Relaxed structures from a DFT study of N2H4 adsorbed on bare C54-TiSi2(001)

They can include metastable forms and reference structures, such as a clean host or a free molecule. Learned potentials proposed many of the starting structures, and made any amorphous part.

A slab (4 H, 2 N, 64 Si and 32 Ti atoms), relaxed in r2SCAN+rVV10 with the first 48 atoms held:
102
Lattice="12.5473 0 0 -1.763 12.492 0 0 0 23" pbc="T T F"
Si 4.962 0.254 5
Ti 2.242 0.781 5
Si 12.07 1.307 5
Si 9.447 1.816 5
Ti 6.727 2.342 5
Si 4.008 2.869 5
Si 1.384 3.377 5
Ti 11.212 3.904 5
Si 8.493 4.43 5
Si 5.869 4.939 5
Ti 3.15 5.465 5
Si 0.43 5.992 5
Si 10.354 6.5 5
Ti 7.635 7.027 5
Si 4.915 7.553 5
Si 2.292 8.062 5
Ti -0.428 8.588 5
Si 9.4 9.115 5
Si 6.776 9.623 5
Ti 4.057 10.15 5
Si 1.337 10.676 5
Si -1.286 11.184 5
Ti 8.542 11.711 5
Si 5.822 12.238 5
Ti 0 0 7.127
Si 9.828 0.527 7.127
Si 7.204 1.035 7.127
Ti 4.485 1.562 7.127
Si 1.765 2.088 7.127
Si 11.689 2.596 7.127
Ti 8.97 3.123 7.127
Si 6.25 3.65 7.127
Si 3.627 4.158 7.127
Ti 0.907 4.684 7.127
Si 10.735 5.211 7.127
Si 8.112 5.719 7.127
Ti 5.392 6.246 7.127
Si 2.673 6.773 7.127
Si 0.049 7.281 7.127
Ti 9.877 7.808 7.127
Si 7.157 8.334 7.127
Si 4.534 8.842 7.127
Ti 1.815 9.369 7.127
Si -0.905 9.896 7.127
Si 9.019 10.404 7.127
Ti 6.299 10.931 7.127
Si 3.58 11.457 7.127
Si 0.956 11.965 7.127
Ti 2.699 3.124 9.246
Ti -0.88 6.245 9.248
Ti 8.092 9.368 9.248
Ti 4.508 12.49 9.246
Si 3.537 0.579 9.29
Si 0.908 1.073 9.262
Ti 10.757 1.563 9.343
Si 8.07 2.049 9.255
Si 5.429 2.543 9.289
Si -0.045 3.703 9.29
Si 9.875 4.21 9.279
Ti 7.178 4.685 9.346
Si 4.488 5.177 9.26
Si 1.852 5.666 9.287
Si 8.94 6.808 9.322
Si 6.31 7.313 9.258
Ti 3.603 7.809 9.348
Si 0.905 8.307 9.258
Si 10.822 8.789 9.294
Si 5.357 9.947 9.29
Si 2.72 10.443 9.26
Ti 0.024 10.933 9.348
Si 9.874 11.427 9.265
Si 7.244 11.911 9.285
Si 11.29 0.055 11.397
Ti 8.595 0.724 11.387
Ti 0.359 2.391 11.393
Si 10.198 3.044 11.388
Si 7.66 3.131 11.377
Ti 5.011 3.852 11.382
Si -0.384 5.066 11.448
Si 6.638 6.198 11.377
Si 4.127 6.283 11.396
Ti 1.476 6.998 11.381
Ti 5.758 8.633 11.389
Si 3.081 9.34 11.394
Si 0.565 9.417 11.393
Ti 10.413 10.106 11.391
Ti 2.179 11.765 11.389
Si -0.507 12.457 11.395
Si 5.861 1.165 11.477
Si 3.091 1.944 11.471
Si 2.266 4.302 11.468
Ti 9.364 5.51 11.507
Si 11.278 7.45 11.458
Si 8.489 8.223 11.482
Si 7.658 10.577 11.453
Si 4.925 11.302 11.466
N 9.342 5.576 13.724
H 9.393 6.549 14.022
H 8.179 4.024 14.143
H 10.199 5.157 14.078
H 7.408 5.427 14.148
N 8.252 4.975 14.504

A slab (4 H, 2 N, 64 Si and 32 Ti atoms), relaxed in r2SCAN+rVV10 with the first 48 atoms held:
102
Lattice="12.5473 0 0 -1.763 12.492 0 0 0 23" pbc="T T F"
Si 4.962 0.254 5
Ti 2.242 0.781 5
Si 12.07 1.307 5
Si 9.447 1.816 5
Ti 6.727 2.342 5
Si 4.008 2.869 5
Si 1.384 3.377 5
Ti 11.212 3.904 5
Si 8.493 4.43 5
Si 5.869 4.939 5
Ti 3.15 5.465 5
Si 0.43 5.992 5
Si 10.354 6.5 5
Ti 7.635 7.027 5
Si 4.915 7.553 5
Si 2.292 8.062 5
Ti -0.428 8.588 5
Si 9.4 9.115 5
Si 6.776 9.623 5
Ti 4.057 10.15 5
Si 1.337 10.676 5
Si -1.286 11.184 5
Ti 8.542 11.711 5
Si 5.822 12.238 5
Ti 0 0 7.127
Si 9.828 0.527 7.127
Si 7.204 1.035 7.127
Ti 4.485 1.562 7.127
Si 1.765 2.088 7.127
Si 11.689 2.596 7.127
Ti 8.97 3.123 7.127
Si 6.25 3.65 7.127
Si 3.627 4.158 7.127
Ti 0.907 4.684 7.127
Si 10.735 5.211 7.127
Si 8.112 5.719 7.127
Ti 5.392 6.246 7.127
Si 2.673 6.773 7.127
Si 0.049 7.281 7.127
Ti 9.877 7.808 7.127
Si 7.157 8.334 7.127
Si 4.534 8.842 7.127
Ti 1.815 9.369 7.127
Si -0.905 9.896 7.127
Si 9.019 10.404 7.127
Ti 6.299 10.931 7.127
Si 3.58 11.457 7.127
Si 0.956 11.965 7.127
Ti 6.276 -0.001 9.249
Ti 2.699 3.123 9.247
Ti 11.664 6.244 9.246
Ti 8.091 9.369 9.247
Si 3.548 0.563 9.326
Si 0.92 1.065 9.259
Ti 10.759 1.562 9.348
Si 8.061 2.059 9.259
Si 5.43 2.543 9.293
Si -0.035 3.701 9.29
Si 9.877 4.195 9.261
Ti 7.181 4.686 9.348
Si 4.484 5.179 9.264
Si 1.851 5.667 9.285
Si 8.931 6.825 9.29
Si 6.301 7.317 9.261
Ti 3.602 7.809 9.346
Si 0.914 8.3 9.259
Si 10.822 8.789 9.29
Si 5.348 9.947 9.288
Si 2.718 10.457 9.276
Ti 0.022 10.93 9.342
Si 9.879 11.421 9.26
Si 7.246 11.911 9.287
Si 11.29 0.04 11.395
Ti 8.631 0.747 11.38
Ti 0.366 2.385 11.388
Si 10.233 3.091 11.395
Si 7.717 3.166 11.395
Ti 5.02 3.856 11.39
Ti 9.337 5.518 11.388
Si 6.651 6.21 11.394
Si 4.137 6.295 11.398
Ti 1.442 6.975 11.388
Ti 5.753 8.635 11.392
Si 3.045 9.305 11.382
Si 0.51 9.388 11.386
Ti 10.408 10.099 11.386
Si 4.998 11.306 11.446
Si -0.508 12.441 11.38
Si 5.883 1.197 11.464
Si 3.09 1.985 11.482
Si 2.26 4.336 11.45
Si -0.465 5.056 11.465
Si 11.254 7.414 11.472
Si 8.489 8.19 11.471
Si 7.658 10.548 11.468
Ti 2.21 11.756 11.504
N 1.996 11.839 13.739
H 3.501 0.32 13.911
H 1.195 11.264 13.986
H 3.944 11.666 14.06
N 3.098 11.41 14.565
H 3.087 11.936 15.434

A slab (4 H, 2 N, 64 Si and 32 Ti atoms), relaxed in r2SCAN+rVV10 with the first 48 atoms held:
102
Lattice="12.5473 0 0 -1.763 12.492 0 0 0 23" pbc="T T F"
Si 4.962 0.254 5
Ti 2.242 0.781 5
Si 12.07 1.307 5
Si 9.447 1.816 5
Ti 6.727 2.342 5
Si 4.008 2.869 5
Si 1.384 3.377 5
Ti 11.212 3.904 5
Si 8.493 4.43 5
Si 5.869 4.939 5
Ti 3.15 5.465 5
Si 0.43 5.992 5
Si 10.354 6.5 5
Ti 7.635 7.027 5
Si 4.915 7.553 5
Si 2.292 8.062 5
Ti -0.428 8.588 5
Si 9.4 9.115 5
Si 6.776 9.623 5
Ti 4.057 10.15 5
Si 1.337 10.676 5
Si -1.286 11.184 5
Ti 8.542 11.711 5
Si 5.822 12.238 5
Ti 0 0 7.127
Si 9.828 0.527 7.127
Si 7.204 1.035 7.127
Ti 4.485 1.562 7.127
Si 1.765 2.088 7.127
Si 11.689 2.596 7.127
Ti 8.97 3.123 7.127
Si 6.25 3.65 7.127
Si 3.627 4.158 7.127
Ti 0.907 4.684 7.127
Si 10.735 5.211 7.127
Si 8.112 5.719 7.127
Ti 5.392 6.246 7.127
Si 2.673 6.773 7.127
Si 0.049 7.281 7.127
Ti 9.877 7.808 7.127
Si 7.157 8.334 7.127
Si 4.534 8.842 7.127
Ti 1.815 9.369 7.127
Si -0.905 9.896 7.127
Si 9.019 10.404 7.127
Ti 6.299 10.931 7.127
Si 3.58 11.457 7.127
Si 0.956 11.965 7.127
Ti 2.699 3.124 9.246
Ti 11.663 6.246 9.248
Ti 8.087 9.37 9.249
Ti 4.508 12.491 9.247
Si 3.54 0.579 9.29
Si 0.901 1.071 9.257
Ti 10.759 1.561 9.342
Si 8.062 2.051 9.261
Si 5.432 2.543 9.29
Si -0.037 3.702 9.285
Si 9.879 4.189 9.264
Ti 7.182 4.682 9.348
Si 4.487 5.172 9.261
Si 1.851 5.667 9.289
Si 8.932 6.826 9.293
Si 6.302 7.308 9.259
Ti 3.604 7.806 9.348
Si 0.897 8.303 9.259
Si 10.815 8.806 9.324
Si 5.354 9.949 9.287
Si 2.72 10.439 9.261
Ti 0.028 10.931 9.343
Si 9.879 11.407 9.278
Si 7.252 11.912 9.29
Si 11.321 0.079 11.384
Ti 8.612 0.732 11.392
Ti 0.373 2.396 11.388
Si 10.226 3.071 11.398
Si 7.713 3.158 11.395
Ti 5.025 3.847 11.389
Ti 9.343 5.513 11.39
Si 6.64 6.198 11.394
Si 4.126 6.274 11.394
Ti 1.452 6.983 11.387
Ti 5.73 8.618 11.381
Si 3.075 9.329 11.396
Si 0.565 9.419 11.381
Ti 2.19 11.761 11.385
Si -0.466 12.475 11.383
Si 5.875 1.177 11.473
Si 3.103 1.952 11.473
Si 2.281 4.311 11.465
Si -0.447 5.035 11.452
Si 11.275 7.389 11.484
Si 8.477 8.167 11.459
Ti 10.397 10.113 11.502
Si 7.601 10.548 11.453
Si 4.94 11.312 11.468
N 10.448 10 13.739
H 10.342 9 13.914
H -0.173 10.457 13.901
H 9.594 10.452 14.055
N -1.002 10.573 14.48
H -0.858 10.04 15.332

A slab (4 H, 2 N, 64 Si and 32 Ti atoms), relaxed in r2SCAN+rVV10 with the first 48 atoms held:
102
Lattice="12.5473 0 0 -1.763 12.492 0 0 0 23" pbc="T T F"
Si 4.962 0.254 5
Ti 2.242 0.781 5
Si 12.07 1.307 5
Si 9.447 1.816 5
Ti 6.727 2.342 5
Si 4.008 2.869 5
Si 1.384 3.377 5
Ti 11.212 3.904 5
Si 8.493 4.43 5
Si 5.869 4.939 5
Ti 3.15 5.465 5
Si 0.43 5.992 5
Si 10.354 6.5 5
Ti 7.635 7.027 5
Si 4.915 7.553 5
Si 2.292 8.062 5
Ti -0.428 8.588 5
Si 9.4 9.115 5
Si 6.776 9.623 5
Ti 4.057 10.15 5
Si 1.337 10.676 5
Si -1.286 11.184 5
Ti 8.542 11.711 5
Si 5.822 12.238 5
Ti 0 0 7.127
Si 9.828 0.527 7.127
Si 7.204 1.035 7.127
Ti 4.485 1.562 7.127
Si 1.765 2.088 7.127
Si 11.689 2.596 7.127
Ti 8.97 3.123 7.127
Si 6.25 3.65 7.127
Si 3.627 4.158 7.127
Ti 0.907 4.684 7.127
Si 10.735 5.211 7.127
Si 8.112 5.719 7.127
Ti 5.392 6.246 7.127
Si 2.673 6.773 7.127
Si 0.049 7.281 7.127
Ti 9.877 7.808 7.127
Si 7.157 8.334 7.127
Si 4.534 8.842 7.127
Ti 1.815 9.369 7.127
Si -0.905 9.896 7.127
Si 9.019 10.404 7.127
Ti 6.299 10.931 7.127
Si 3.58 11.457 7.127
Si 0.956 11.965 7.127
Si 9.883 4.199 9.246
Ti 8.086 9.364 9.246
Ti 4.53 12.48 9.246
Si 3.544 0.522 9.254
Si 0.916 1.064 9.311
Si 8.076 2.054 9.256
Si 5.423 2.531 9.286
Ti 2.71 3.122 9.32
Si -0.031 3.693 9.33
Ti 7.166 4.682 9.345
Si 4.469 5.211 9.266
Si 1.832 5.734 9.251
Ti 11.658 6.25 9.258
Si 8.933 6.82 9.296
Si 6.301 7.32 9.258
Ti 3.608 7.813 9.326
Si 0.881 8.328 9.266
Si 10.821 8.797 9.293
Si 5.355 9.936 9.283
Si 2.746 10.424 9.258
Ti 0.021 10.937 9.318
Si 9.882 11.41 9.256
Si 7.252 11.907 9.283
Ti 10.758 1.561 9.352
Si 10.153 3.062 11.339
Si 2.196 4.583 11.33
Si 11.263 0.017 11.367
Ti 8.584 0.721 11.374
Si 3.393 1.73 11.353
Si 7.636 3.142 11.398
Ti 5.032 3.885 11.353
Ti 9.347 5.503 11.395
Si 6.696 6.223 11.396
Si 4.178 6.35 11.416
Ti 1.415 7.044 11.4
Ti 5.769 8.639 11.394
Si 3.063 9.261 11.376
Si 0.525 9.507 11.384
Ti 10.393 10.097 11.407
Si 4.927 11.274 11.449
Ti 2.224 11.71 11.406
Si -0.469 12.371 11.429
Si 5.916 1.139 11.505
Ti 0.421 2.401 11.505
Si -0.491 5.096 11.511
Si 11.226 7.451 11.461
Si 8.502 8.192 11.477
Si 7.661 10.551 11.461
N -0.289 2.35 13.635
N 1.148 2.443 13.635
H 1.566 1.571 13.946
H 11.843 3.217 13.964
H 11.916 1.558 14.171
H 1.488 3.226 14.185

A slab (4 H, 2 N, 64 Si and 32 Ti atoms), relaxed in rev-vdW-DF2 with the first 48 atoms held:
102
Lattice="12.6175 0 0 -1.7729 12.5619 0 0 0 23.1288" pbc="T T F"
Si 4.99 0.255 5.028
Ti 2.255 0.785 5.028
Si 12.138 1.314 5.028
Si 9.5 1.826 5.028
Ti 6.765 2.355 5.028
Si 4.03 2.885 5.028
Si 1.392 3.396 5.028
Ti 11.275 3.926 5.028
Si 8.541 4.455 5.028
Si 5.902 4.967 5.028
Ti 3.168 5.496 5.028
Si 0.432 6.026 5.028
Si 10.412 6.536 5.028
Ti 7.678 7.066 5.028
Si 4.942 7.595 5.028
Si 2.305 8.107 5.028
Ti -0.43 8.636 5.028
Si 9.453 9.166 5.028
Si 6.814 9.677 5.028
Ti 4.08 10.207 5.028
Si 1.344 10.736 5.028
Si -1.293 11.247 5.028
Ti 8.59 11.777 5.028
Si 5.855 12.306 5.028
Ti 0 0 7.167
Si 9.883 0.53 7.167
Si 7.244 1.041 7.167
Ti 4.51 1.571 7.167
Si 1.775 2.1 7.167
Si 11.755 2.611 7.167
Ti 9.02 3.141 7.167
Si 6.285 3.67 7.167
Si 3.647 4.181 7.167
Ti 0.912 4.71 7.167
Si 10.795 5.24 7.167
Si 8.157 5.751 7.167
Ti 5.422 6.281 7.167
Si 2.688 6.811 7.167
Si 0.049 7.322 7.167
Ti 9.932 7.852 7.167
Si 7.197 8.381 7.167
Si 4.559 8.892 7.167
Ti 1.825 9.421 7.167
Si -0.91 9.951 7.167
Si 9.069 10.462 7.167
Ti 6.334 10.992 7.167
Si 3.6 11.521 7.167
Si 0.961 12.032 7.167
Si 3.564 0.578 9.339
Si 0.91 1.071 9.314
Si 8.119 2.067 9.308
Si 5.452 2.56 9.339
Ti 2.715 3.141 9.298
Si -0.039 3.718 9.339
Si 9.927 4.227 9.333
Si 4.516 5.213 9.312
Si 1.856 5.7 9.335
Ti -0.884 6.279 9.302
Si 6.34 7.348 9.312
Si 0.914 8.359 9.311
Si 10.874 8.844 9.342
Ti 8.136 9.422 9.299
Si 5.393 10 9.339
Si 2.732 10.494 9.313
Si 9.932 11.498 9.317
Si 7.278 11.982 9.335
Ti 4.533 12.56 9.299
Ti 10.817 1.573 9.387
Ti 7.219 4.712 9.39
Si 8.996 6.845 9.373
Ti 3.622 7.853 9.392
Ti 0.025 10.993 9.392
Ti 8.635 0.737 11.441
Ti 0.375 2.396 11.448
Si 7.699 3.17 11.441
Ti 5.033 3.883 11.437
Si 6.685 6.214 11.446
Ti 1.471 7.04 11.434
Ti 5.8 8.675 11.443
Ti 10.462 10.171 11.445
Ti 2.199 11.822 11.443
Si 11.345 0.078 11.463
Si 5.871 1.185 11.536
Si 3.131 1.946 11.533
Si 10.271 3.047 11.456
Si 2.273 4.334 11.531
Si -0.374 5.073 11.508
Si 4.145 6.341 11.46
Si 11.312 7.511 11.511
Si 8.547 8.269 11.547
Si 3.105 9.372 11.46
Si 0.56 9.486 11.459
Si 7.687 10.647 11.517
Si 4.968 11.357 11.528
Si -0.503 12.503 11.46
Ti 9.423 5.535 11.557
N 9.42 5.616 13.781
H 10.294 5.211 14.14
H 9.451 6.6 14.077
H 8.284 4.029 14.213
H 7.476 5.428 14.202
N 8.336 4.995 14.569

A slab (4 H, 2 N, 64 Si and 32 Ti atoms), relaxed in vdW-DF2 with the first 48 atoms held:
102
Lattice="12.8861 0 0 -1.8106 12.8293 0 0 0 23.621" pbc="T T F"
Si 5.096 0.261 5.135
Ti 2.303 0.802 5.135
Si 12.396 1.342 5.135
Si 9.702 1.865 5.135
Ti 6.909 2.405 5.135
Si 4.116 2.946 5.135
Si 1.421 3.468 5.135
Ti 11.515 4.009 5.135
Si 8.722 4.55 5.135
Si 6.028 5.072 5.135
Ti 3.235 5.613 5.135
Si 0.442 6.154 5.135
Si 10.634 6.676 5.135
Ti 7.841 7.217 5.135
Si 5.048 7.757 5.135
Si 2.354 8.28 5.135
Ti -0.44 8.82 5.135
Si 9.654 9.361 5.135
Si 6.959 9.883 5.135
Ti 4.166 10.424 5.135
Si 1.373 10.964 5.135
Si -1.321 11.486 5.135
Ti 8.773 12.027 5.135
Si 5.979 12.568 5.135
Ti 0 0 7.319
Si 10.093 0.541 7.319
Si 7.399 1.063 7.319
Ti 4.606 1.604 7.319
Si 1.813 2.144 7.319
Si 12.005 2.666 7.319
Ti 9.212 3.207 7.319
Si 6.419 3.749 7.319
Si 3.725 4.27 7.319
Ti 0.931 4.811 7.319
Si 11.025 5.352 7.319
Si 8.331 5.873 7.319
Ti 5.538 6.415 7.319
Si 2.745 6.956 7.319
Si 0.05 7.478 7.319
Ti 10.144 8.019 7.319
Si 7.35 8.559 7.319
Si 4.656 9.081 7.319
Ti 1.864 9.622 7.319
Si -0.929 10.163 7.319
Si 9.262 10.685 7.319
Ti 6.469 11.226 7.319
Si 3.677 11.766 7.319
Si 0.982 12.288 7.319
Si 1.009 8.483 9.431
Si 3.79 0.493 9.479
Si 0.849 1.1 9.454
Si 8.392 2.116 9.47
Si 5.411 2.691 9.485
Si -0.063 3.821 9.48
Ti 7.362 4.792 9.521
Si 4.558 5.422 9.495
Si 1.904 5.78 9.479
Si 6.518 7.447 9.501
Si 10.997 9.131 9.464
Ti 8.314 9.622 9.534
Si 5.475 10.204 9.534
Si 2.856 10.637 9.523
Ti 0.064 11.207 9.528
Si 10.183 11.811 9.538
Si 7.455 12.214 9.491
Ti 6.464 0.028 9.607
Ti 11.051 1.616 9.576
Ti 2.759 3.172 9.568
Si 10.104 4.297 9.577
Ti 11.969 6.435 9.565
Si 9.233 6.955 9.561
Ti 3.675 8.041 9.574
Si 2.169 0.513 11.408
Si 6.959 2.57 11.352
Si -0.157 9.213 11.47
Ti 8.854 0.754 11.607
Ti 0.364 2.422 11.602
Ti 4.92 4.073 11.595
Si 6.853 6.238 11.626
Ti 1.442 7.103 11.59
Ti 6.029 8.802 11.599
Ti 10.482 10.387 11.614
Ti 2.555 12.069 11.635
Si 11.818 0.131 11.719
Si 10.228 3.082 11.707
Si 2.037 4.582 11.714
Si -0.466 4.877 11.696
Si 4.385 6.634 11.698
Si 7.854 11.14 11.745
Ti 9.662 5.679 11.766
Si 2.416 9.507 11.758
Si 5.348 11.319 11.794
Si 8.514 8.894 12.18
Si 11.802 7.092 12.36
Si 2.927 2.559 12.535
Si 6.394 0.552 12.617
N 9.332 5.619 14.034
H 8.529 3.78 14.239
H 7.432 4.966 14.246
H 9.089 6.549 14.386
H 10.212 5.394 14.501
N 8.325 4.689 14.665

A slab (4 H, 2 N, 64 Si and 32 Ti atoms), relaxed in optB88-vdW with the first 48 atoms held:
102
Lattice="12.6778 0 0 -1.7814 12.6219 0 0 0 23.2392" pbc="T T F"
Si 5.014 0.257 5.052
Ti 2.265 0.789 5.052
Si 12.195 1.321 5.052
Si 9.545 1.835 5.052
Ti 6.797 2.366 5.052
Si 4.05 2.899 5.052
Si 1.398 3.412 5.052
Ti 11.329 3.945 5.052
Si 8.581 4.476 5.052
Si 5.93 4.99 5.052
Ti 3.183 5.522 5.052
Si 0.434 6.054 5.052
Si 10.462 6.568 5.052
Ti 7.714 7.1 5.052
Si 4.966 7.632 5.052
Si 2.316 8.146 5.052
Ti -0.433 8.677 5.052
Si 9.498 9.21 5.052
Si 6.847 9.723 5.052
Ti 4.099 10.256 5.052
Si 1.351 10.787 5.052
Si -1.299 11.3 5.052
Ti 8.631 11.833 5.052
Si 5.883 12.365 5.052
Ti 0 0 7.201
Si 9.93 0.532 7.201
Si 7.279 1.046 7.201
Ti 4.532 1.578 7.201
Si 1.783 2.11 7.201
Si 11.811 2.623 7.201
Ti 9.063 3.156 7.201
Si 6.315 3.688 7.201
Si 3.665 4.201 7.201
Ti 0.916 4.733 7.201
Si 10.847 5.265 7.201
Si 8.196 5.779 7.201
Ti 5.448 6.311 7.201
Si 2.701 6.843 7.201
Si 0.049 7.357 7.201
Ti 9.98 7.889 7.201
Si 7.231 8.421 7.201
Si 4.581 8.934 7.201
Ti 1.834 9.466 7.201
Si -0.914 9.999 7.201
Si 9.113 10.512 7.201
Ti 6.364 11.045 7.201
Si 3.617 11.576 7.201
Si 0.966 12.089 7.201
Si 0.927 1.05 9.33
Si 8.247 2.054 9.341
Si 5.351 2.672 9.325
Ti 2.717 3.155 9.34
Si -0.047 3.722 9.343
Si 4.512 5.294 9.337
Si 6.408 7.329 9.34
Ti 8.192 9.458 9.316
Si 5.426 10.021 9.345
Si 3.604 0.596 9.44
Ti 10.87 1.571 9.433
Si 9.954 4.242 9.412
Ti 7.266 4.726 9.404
Si 1.846 5.715 9.35
Ti -0.891 6.308 9.358
Si 9.058 6.864 9.404
Ti 3.636 7.905 9.396
Si 0.935 8.376 9.352
Si 10.942 8.895 9.364
Si 2.773 10.53 9.38
Ti 0.05 11.021 9.44
Si 9.993 11.557 9.35
Si 7.323 12.014 9.379
Ti 6.341 0.014 9.475
Si 6.842 2.526 11.231
Ti 0.28 2.343 11.427
Ti 1.484 6.987 11.442
Ti 5.941 8.648 11.442
Si 11.444 0.065 11.499
Ti 8.7 0.707 11.508
Si 10.097 3.028 11.508
Ti 4.791 4.003 11.471
Si -0.389 4.922 11.479
Si 6.741 6.135 11.468
Si 4.233 6.535 11.479
Si 11.308 7.648 11.536
Si 8.629 8.292 11.546
Si 0.565 9.422 11.529
Si 3.153 9.363 11.531
Ti 10.536 10.235 11.463
Ti 2.165 11.823 11.503
Si -0.476 12.594 11.482
Si 2.08 4.241 11.604
Ti 9.586 5.633 11.617
Si 7.839 10.685 11.567
Si 5.32 11.113 11.559
Si 3.05 1.957 11.675
Si 6.087 0.473 12.259
N 9.424 5.566 13.827
H 8.563 3.767 13.93
H 7.515 4.993 14.01
H 10.314 5.274 14.241
H 9.239 6.492 14.226
N 8.402 4.663 14.412

A slab (4 H, 2 N, 64 Si and 32 Ti atoms), relaxed in RPBE with the first 48 atoms held:
102
Lattice="12.7079 0 0 -1.7856 12.6519 0 0 0 23.2944" pbc="T T F"
Si 5.026 0.257 5.064
Ti 2.271 0.791 5.064
Si 12.225 1.324 5.064
Si 9.568 1.839 5.064
Ti 6.813 2.372 5.064
Si 4.059 2.906 5.064
Si 1.402 3.42 5.064
Ti 11.355 3.954 5.064
Si 8.602 4.487 5.064
Si 5.944 5.002 5.064
Ti 3.19 5.535 5.064
Si 0.435 6.069 5.064
Si 10.486 6.583 5.064
Ti 7.733 7.117 5.064
Si 4.978 7.65 5.064
Si 2.321 8.165 5.064
Ti -0.433 8.698 5.064
Si 9.52 9.232 5.064
Si 6.863 9.746 5.064
Ti 4.109 10.28 5.064
Si 1.354 10.813 5.064
Si -1.302 11.327 5.064
Ti 8.651 11.861 5.064
Si 5.896 12.395 5.064
Ti 0 0 7.218
Si 9.954 0.534 7.218
Si 7.296 1.048 7.218
Ti 4.542 1.582 7.218
Si 1.788 2.115 7.218
Si 11.839 2.629 7.218
Ti 9.085 3.163 7.218
Si 6.33 3.697 7.218
Si 3.673 4.211 7.218
Ti 0.919 4.744 7.218
Si 10.872 5.278 7.218
Si 8.216 5.792 7.218
Ti 5.461 6.326 7.218
Si 2.707 6.86 7.218
Si 0.05 7.374 7.218
Ti 10.003 7.908 7.218
Si 7.249 8.441 7.218
Si 4.592 8.955 7.218
Ti 1.838 9.489 7.218
Si -0.917 10.023 7.218
Si 9.134 10.537 7.218
Ti 6.38 11.071 7.218
Si 3.626 11.604 7.218
Si 0.968 12.118 7.218
Si 3.585 0.584 9.409
Si 0.92 1.08 9.379
Si 8.172 2.083 9.375
Si 5.497 2.577 9.409
Ti 2.734 3.162 9.361
Si -0.045 3.745 9.408
Si 9.999 4.263 9.403
Si 4.546 5.247 9.378
Si 1.876 5.739 9.406
Ti -0.889 6.324 9.366
Si 6.392 7.4 9.378
Si 0.919 8.417 9.377
Si 10.957 8.906 9.41
Ti 8.195 9.489 9.361
Si 5.427 10.072 9.41
Si 2.755 10.571 9.379
Si 10.001 11.58 9.382
Si 7.334 12.067 9.405
Ti 4.566 12.65 9.361
Ti 10.894 1.584 9.453
Ti 7.27 4.745 9.455
Si 9.056 6.893 9.45
Ti 3.649 7.908 9.458
Ti 0.026 11.072 9.459
Si 11.427 0.07 11.536
Ti 8.693 0.742 11.526
Ti 0.383 2.413 11.532
Si 10.345 3.078 11.525
Si 7.755 3.19 11.523
Ti 5.068 3.91 11.524
Si 6.731 6.261 11.523
Si 4.177 6.377 11.532
Ti 1.481 7.088 11.518
Ti 5.847 8.737 11.527
Si 3.13 9.449 11.533
Si 0.567 9.543 11.534
Ti 10.533 10.244 11.528
Ti 2.22 11.908 11.529
Si -0.507 12.602 11.532
Si 5.911 1.199 11.607
Si 3.16 1.955 11.605
Si 2.287 4.366 11.606
Si -0.369 5.101 11.58
Si 11.387 7.573 11.582
Si 8.614 8.323 11.618
Si 7.739 10.723 11.591
Si 5.009 11.436 11.602
Ti 9.494 5.577 11.666
N 9.528 5.673 13.947
H 9.583 6.658 14.226
H 10.406 5.268 14.284
H 8.378 4.117 14.455
H 7.602 5.524 14.468
N 8.466 5.08 14.804

The free adsorbate (4 H and 2 N atoms), relaxed in optB88-vdW:
6
pbc="F F F"
N -0.674 -0.196 -0.282
N 0.713 0.181 -0.173
H -1.064 -0.482 0.618
H -1.187 0.627 -0.591
H 1.268 -0.658 -0.334
H 0.943 0.527 0.761

A slab (64 Si and 32 Ti atoms), relaxed in vdW-DF2 with the first 48 atoms held:
96
Lattice="12.8861 0 0 -1.8106 12.8293 0 0 0 23.621" pbc="T T F"
Si 5.096 0.261 5.135
Ti 2.303 0.802 5.135
Si 12.396 1.342 5.135
Si 9.702 1.865 5.135
Ti 6.909 2.405 5.135
Si 4.116 2.946 5.135
Si 1.421 3.468 5.135
Ti 11.515 4.009 5.135
Si 8.722 4.55 5.135
Si 6.028 5.072 5.135
Ti 3.235 5.613 5.135
Si 0.442 6.154 5.135
Si 10.634 6.676 5.135
Ti 7.841 7.217 5.135
Si 5.048 7.757 5.135
Si 2.354 8.28 5.135
Ti -0.44 8.82 5.135
Si 9.654 9.361 5.135
Si 6.959 9.883 5.135
Ti 4.166 10.424 5.135
Si 1.373 10.964 5.135
Si -1.321 11.486 5.135
Ti 8.773 12.027 5.135
Si 5.979 12.568 5.135
Ti 0 0 7.319
Si 10.093 0.541 7.319
Si 7.399 1.063 7.319
Ti 4.606 1.604 7.319
Si 1.813 2.144 7.319
Si 12.005 2.666 7.319
Ti 9.212 3.207 7.319
Si 6.419 3.749 7.319
Si 3.725 4.27 7.319
Ti 0.931 4.811 7.319
Si 11.025 5.352 7.319
Si 8.331 5.873 7.319
Ti 5.538 6.415 7.319
Si 2.745 6.956 7.319
Si 0.05 7.478 7.319
Ti 10.144 8.019 7.319
Si 7.35 8.559 7.319
Si 4.656 9.081 7.319
Ti 1.864 9.622 7.319
Si -0.929 10.163 7.319
Si 9.262 10.685 7.319
Ti 6.469 11.226 7.319
Si 3.677 11.766 7.319
Si 0.982 12.288 7.319
Si 1.015 8.474 9.437
Si 3.786 0.49 9.478
Si 0.842 1.099 9.454
Si 8.382 2.115 9.466
Si 5.413 2.687 9.492
Si -0.06 3.818 9.482
Ti 7.365 4.793 9.523
Si 4.553 5.414 9.5
Si 1.91 5.777 9.487
Si 9.225 6.964 9.482
Si 6.497 7.437 9.524
Si 10.994 9.132 9.461
Ti 8.312 9.621 9.542
Si 5.473 10.207 9.535
Si 2.854 10.63 9.527
Ti 0.068 11.202 9.53
Si 10.184 11.811 9.537
Si 7.453 12.215 9.492
Ti 6.463 0.028 9.603
Ti 11.041 1.624 9.584
Ti 2.76 3.168 9.566
Si 10.107 4.276 9.565
Ti 11.964 6.443 9.578
Ti 3.676 8.034 9.582
Si 2.152 0.492 11.406
Si 6.979 2.597 11.363
Si -0.208 9.15 11.46
Ti 8.866 0.769 11.606
Ti 0.352 2.413 11.606
Ti 4.913 4.064 11.604
Ti 9.657 5.757 11.626
Ti 1.432 7.081 11.606
Ti 6.026 8.811 11.604
Ti 10.469 10.38 11.612
Ti 2.556 12.071 11.633
Si 11.797 0.125 11.717
Si 2.026 4.562 11.717
Si -0.502 4.853 11.695
Si 6.896 6.23 11.672
Si 4.432 6.626 11.709
Si 10.175 3.167 11.759
Si 2.37 9.501 11.761
Si 7.852 11.148 11.751
Si 5.345 11.33 11.793
Si 8.497 8.906 12.211
Si 2.918 2.534 12.53
Si 11.784 7.049 12.451
Si 6.391 0.568 12.598
